Relaxed point defects in Zr8C3N2 (C2/m)

Each is one defect in a periodic cell, named by the atoms that it adds and removes. Nearby atoms may have rearranged, and its site needn't be the most stable one. Unless it was free, the lattice is the bulk crystal's, which may come from another functional.

One interstitial C atom (C16N10Zr40), relaxed in r2SCAN with the lattice free:
66
Lattice="-7.6423 -3.3032 5.3955 9.4695 -0.0014 5.4198 -5.7045 9.9084 -0.0099" pbc="T T T"
Zr -1.869 -0.019 1.395
Zr 0.877 1.655 1.37
Zr -1.862 3.301 1.414
Zr -4.779 4.892 1.409
Zr -1.879 6.619 1.399
Zr -4.779 8.316 1.422
N -3.811 0.001 2.691
N 1.894 -0.007 2.707
C -0.97 1.653 2.698
N -3.833 3.299 2.694
N 1.879 3.303 2.721
C -0.967 4.948 2.699
C -6.674 4.96 2.689
N -3.82 6.603 2.683
C -6.674 8.249 2.687
C -0.966 8.264 2.698
Zr 5.711 0.005 3.938
Zr -0.005 3.301 3.946
Zr -5.7 6.609 3.911
Zr -2.864 -1.592 3.976
Zr -5.781 0 3.972
Zr -0.059 -0.004 4.001
Zr -2.864 1.594 3.961
Zr 2.846 1.702 3.974
Zr -5.774 3.319 3.991
Zr -8.569 4.893 3.953
Zr 2.847 4.903 3.973
Zr -2.855 5.004 3.959
Zr -0.059 6.609 4.004
Zr -2.847 8.2 3.977
C -7.643 -0.001 5.39
C -1.929 0.004 5.398
C -7.646 3.333 5.39
C 3.755 3.295 5.407
C -1.939 6.604 5.398
C 3.768 9.874 5.406
Zr -1.021 -1.604 6.833
Zr -3.796 -0.003 6.799
Zr -6.768 1.645 6.766
Zr -1.019 1.597 6.831
Zr 4.69 1.705 6.844
Zr 1.886 3.303 6.804
Zr -6.732 4.887 6.822
Zr -1.031 5.008 6.818
Zr -3.819 6.598 6.791
Zr -1.024 8.204 6.836
Zr 1.832 -0.002 6.859
Zr -3.884 3.294 6.867
Zr -9.587 6.615 6.868
Zr 1.822 6.598 6.884
C -2.907 -1.658 8.104
C 2.793 -1.649 8.106
N -0.053 -0.004 8.084
C 2.797 1.646 8.107
C -2.909 1.654 8.097
N -5.752 3.31 8.105
N -0.068 3.306 8.099
C -2.912 4.943 8.097
N -5.768 6.594 8.085
N -0.058 6.604 8.112
Zr -1.933 3.289 9.323
Zr 0.952 -1.649 9.435
Zr -2.02 -0.001 9.401
Zr 0.949 1.644 9.436
Zr -4.788 5.017 9.369
Zr -1.999 6.589 9.396
